Relaxed surfaces of NiAgVO4 (Pnma)

Miller indices refer to the conventional cell with roughly a = 9.3 Å, b = 6.7 Å, c = 5.3 Å. A slab's termination, or an adsorbate's site, needn't be the most stable one. Unless it was free, the lattice is the bulk crystal's, which may come from another functional.

A (110) slab with CO added as an adsorbate (8 Ag, 1 C, 8 Ni, 33 O and 8 V atoms), relaxed in r2SCAN+rVV10 with the first 42 atoms held:
58
Lattice="5.2651 0 0 0 11.3415 0 0 0 26.2018" pbc="T T F"
O 0.539 10.376 6.012
O 4.182 3.118 7.314
Ag 2.649 5.335 7.345
O 3.715 0.235 7.398
V 0.072 10.939 7.439
O 4.993 5.852 7.505
Ni 2.743 1.87 7.927
O 1.121 0.846 8.018
Ag 2.63 9.721 8.036
V 5.11 4.217 8.19
Ni 0.046 7.585 8.28
O 1.515 3.694 8.502
O 1.956 7.212 8.522
O 0.297 9.495 8.578
O 4.273 4.327 9.658
Ag 0.003 1.624 9.821
O 2.949 1.839 9.926
O 4.271 7.723 9.985
V 2.583 7.256 10.127
O 3.544 10.458 10.229
Ni 2.611 3.746 10.5
Ni 0.009 9.534 10.583
V 2.712 0.39 10.938
O 1.646 8.411 10.898
O 2.328 5.744 11.003
Ag 0.061 5.781 10.999
O 0.942 3.096 11.334
O 1.038 11.249 11.28
O 3.575 0.681 12.358
O 3.67 3.869 12.412
Ag 2.694 9.337 12.693
O 4.96 9.374 12.689
V 0.079 3.387 12.754
O 4.279 6.708 12.794
Ni 2.641 5.585 13.109
Ni 5.245 0.032 13.192
O 0.911 4.66 13.463
V 5.215 7.863 13.565
O 1.638 7.396 13.708
O 0.316 1.938 13.766
Ag 2.635 2.153 13.87
O 1.64 10.791 14.034
O 3.037 5.549 15.067
O 4.498 7.935 15.127
O 4.177 0.084 15.166
Ni 2.602 7.449 15.525
V 2.503 10.912 15.49
O 3.791 2.882 15.697
Ag 0.055 5.43 15.68
Ni 0.151 1.885 15.761
V 2.76 4.147 16.232
O 2.398 9.309 16.208
O 1.121 3.548 16.268
Ag 0.036 9.765 16.296
O 1.589 0.679 16.375
C 1.198 6.948 16.916
O 3.22 4.776 17.643
O 0.819 7.109 17.977

A (110) slab with CO added as an adsorbate (8 Ag, 1 C, 8 Ni, 33 O and 8 V atoms), relaxed in r2SCAN+rVV10 with the first 42 atoms held:
58
Lattice="5.2651 0 0 0 11.3415 0 0 0 26.2018" pbc="T T F"
O 0.539 10.376 6.012
O 4.182 3.118 7.314
Ag 2.649 5.335 7.345
O 3.715 0.235 7.398
V 0.072 10.939 7.439
O 4.993 5.852 7.505
Ni 2.743 1.87 7.927
O 1.121 0.846 8.018
Ag 2.63 9.721 8.036
V 5.11 4.217 8.19
Ni 0.046 7.585 8.28
O 1.515 3.694 8.502
O 1.956 7.212 8.522
O 0.297 9.495 8.578
O 4.273 4.327 9.658
Ag 0.003 1.624 9.821
O 2.949 1.839 9.926
O 4.271 7.723 9.985
V 2.583 7.256 10.127
O 3.544 10.458 10.229
Ni 2.611 3.746 10.5
Ni 0.009 9.534 10.583
V 2.712 0.39 10.938
O 1.646 8.411 10.898
O 2.328 5.744 11.003
Ag 0.061 5.781 10.999
O 0.942 3.096 11.334
O 1.038 11.249 11.28
O 3.575 0.681 12.358
O 3.67 3.869 12.412
Ag 2.694 9.337 12.693
O 4.96 9.374 12.689
V 0.079 3.387 12.754
O 4.279 6.708 12.794
Ni 2.641 5.585 13.109
Ni 5.245 0.032 13.192
O 0.911 4.66 13.463
V 5.215 7.863 13.565
O 1.638 7.396 13.708
O 0.316 1.938 13.766
Ag 2.635 2.153 13.87
O 1.64 10.791 14.034
O 2.947 5.62 15.116
O 4.59 7.967 15.161
O 4.175 11.34 15.194
Ni 2.685 7.538 15.398
V 2.472 10.874 15.498
Ag 0.006 5.394 15.634
O 3.766 2.912 15.679
Ni 0.132 1.897 15.765
O 2.32 9.253 16.164
O 1.1 3.541 16.29
V 2.724 4.171 16.252
O 1.565 0.649 16.376
Ag 5.084 9.844 16.638
O 3.191 4.732 17.681
C 0.238 9.391 18.58
O 0.68 9.108 19.577

A (110) slab (8 Ag, 8 Ni, 32 O and 8 V atoms), relaxed in r2SCAN+rVV10 with the first 42 atoms held:
56
Lattice="5.2651 0 0 0 11.3415 0 0 0 26.2018" pbc="T T F"
O 0.539 10.376 6.012
O 4.182 3.118 7.314
Ag 2.649 5.335 7.345
O 3.715 0.235 7.398
V 0.072 10.939 7.439
O 4.993 5.852 7.505
Ni 2.743 1.87 7.927
O 1.121 0.846 8.018
Ag 2.63 9.721 8.036
V 5.11 4.217 8.19
Ni 0.046 7.585 8.28
O 1.515 3.694 8.502
O 1.956 7.212 8.522
O 0.297 9.495 8.578
O 4.273 4.327 9.658
Ag 0.003 1.624 9.821
O 2.949 1.839 9.926
O 4.271 7.723 9.985
V 2.583 7.256 10.127
O 3.544 10.458 10.229
Ni 2.611 3.746 10.5
Ni 0.009 9.534 10.583
V 2.712 0.39 10.938
O 1.646 8.411 10.898
O 2.328 5.744 11.003
Ag 0.061 5.781 10.999
O 0.942 3.096 11.334
O 1.038 11.249 11.28
O 3.575 0.681 12.358
O 3.67 3.869 12.412
Ag 2.694 9.337 12.693
O 4.96 9.374 12.689
V 0.079 3.387 12.754
O 4.279 6.708 12.794
Ni 2.641 5.585 13.109
Ni 5.245 0.032 13.192
O 0.911 4.66 13.463
V 5.215 7.863 13.565
O 1.638 7.396 13.708
O 0.316 1.938 13.766
Ag 2.635 2.153 13.87
O 1.64 10.791 14.034
O 2.928 5.625 15.115
O 4.148 0.082 15.192
O 4.589 7.905 15.171
Ni 2.678 7.534 15.413
V 2.477 10.901 15.503
O 3.754 2.933 15.672
Ag 5.261 5.397 15.66
Ni 0.11 1.907 15.765
O 2.361 9.267 16.188
O 1.084 3.542 16.296
V 2.705 4.181 16.254
Ag 0.017 9.781 16.349
O 1.55 0.66 16.377
O 3.177 4.746 17.678

A (110) slab (8 Ag, 8 Ni, 32 O and 8 V atoms), relaxed in HSE06+D4 with the first 42 atoms held:
56
Lattice="5.2651 0 0 0 11.3415 0 0 0 26.2018" pbc="T T F"
O 0.539 10.376 6.012
O 4.182 3.118 7.314
Ag 2.649 5.335 7.345
O 3.715 0.235 7.398
V 0.072 10.939 7.439
O 4.993 5.852 7.505
Ni 2.743 1.87 7.927
O 1.121 0.846 8.018
Ag 2.63 9.721 8.036
V 5.11 4.217 8.19
Ni 0.046 7.585 8.28
O 1.515 3.694 8.502
O 1.956 7.212 8.522
O 0.297 9.495 8.578
O 4.273 4.327 9.658
Ag 0.003 1.624 9.821
O 2.949 1.839 9.926
O 4.271 7.723 9.985
V 2.583 7.256 10.127
O 3.544 10.458 10.229
Ni 2.611 3.746 10.5
Ni 0.009 9.534 10.583
V 2.712 0.39 10.938
O 1.646 8.411 10.898
O 2.328 5.744 11.003
Ag 0.061 5.781 10.999
O 0.942 3.096 11.334
O 1.038 11.249 11.28
O 3.575 0.681 12.358
O 3.67 3.869 12.412
Ag 2.694 9.337 12.693
O 4.96 9.374 12.689
V 0.079 3.387 12.754
O 4.279 6.708 12.794
Ni 2.641 5.585 13.109
Ni 5.245 0.032 13.192
O 0.911 4.66 13.463
V 5.215 7.863 13.565
O 1.638 7.396 13.708
O 0.316 1.938 13.766
Ag 2.635 2.153 13.87
O 1.64 10.791 14.034
O 4.596 7.94 15.136
O 4.094 0.053 15.233
O 2.911 5.613 15.158
Ni 2.675 7.53 15.413
V 2.446 10.883 15.502
O 3.729 2.941 15.698
Ag 5.236 5.369 15.666
Ni 0.09 1.907 15.781
O 2.333 9.268 16.187
O 1.085 3.539 16.312
V 2.688 4.169 16.283
O 1.535 0.621 16.384
Ag 5.237 9.785 16.473
O 3.142 4.703 17.706

A (110) slab with CO added as an adsorbate (8 Ag, 1 C, 8 Ni, 33 O and 8 V atoms), relaxed in HSE06+D4 with the first 42 atoms held:
58
Lattice="5.2651 0 0 0 11.3415 0 0 0 26.2018" pbc="T T F"
O 0.539 10.376 6.012
O 4.182 3.118 7.314
Ag 2.649 5.335 7.345
O 3.715 0.235 7.398
V 0.072 10.939 7.439
O 4.993 5.852 7.505
Ni 2.743 1.87 7.927
O 1.121 0.846 8.018
Ag 2.63 9.721 8.036
V 5.11 4.217 8.19
Ni 0.046 7.585 8.28
O 1.515 3.694 8.502
O 1.956 7.212 8.522
O 0.297 9.495 8.578
O 4.273 4.327 9.658
Ag 0.003 1.624 9.821
O 2.949 1.839 9.926
O 4.271 7.723 9.985
V 2.583 7.256 10.127
O 3.544 10.458 10.229
Ni 2.611 3.746 10.5
Ni 0.009 9.534 10.583
V 2.712 0.39 10.938
O 1.646 8.411 10.898
O 2.328 5.744 11.003
Ag 0.061 5.781 10.999
O 0.942 3.096 11.334
O 1.038 11.249 11.28
O 3.575 0.681 12.358
O 3.67 3.869 12.412
Ag 2.694 9.337 12.693
O 4.96 9.374 12.689
V 0.079 3.387 12.754
O 4.279 6.708 12.794
Ni 2.641 5.585 13.109
Ni 5.245 0.032 13.192
O 0.911 4.66 13.463
V 5.215 7.863 13.565
O 1.638 7.396 13.708
O 0.316 1.938 13.766
Ag 2.635 2.153 13.87
O 1.64 10.791 14.034
O 4.599 7.98 15.129
O 2.925 5.608 15.161
O 4.117 11.331 15.239
Ni 2.68 7.534 15.4
V 2.442 10.86 15.502
Ag 5.247 5.37 15.64
O 3.741 2.927 15.705
Ni 0.11 1.899 15.782
O 2.306 9.259 16.17
O 1.099 3.539 16.308
V 2.704 4.164 16.283
O 1.547 0.613 16.386
Ag 5.061 9.857 16.701
O 3.15 4.696 17.712
C 0.134 9.405 18.691
O 0.457 9.161 19.735
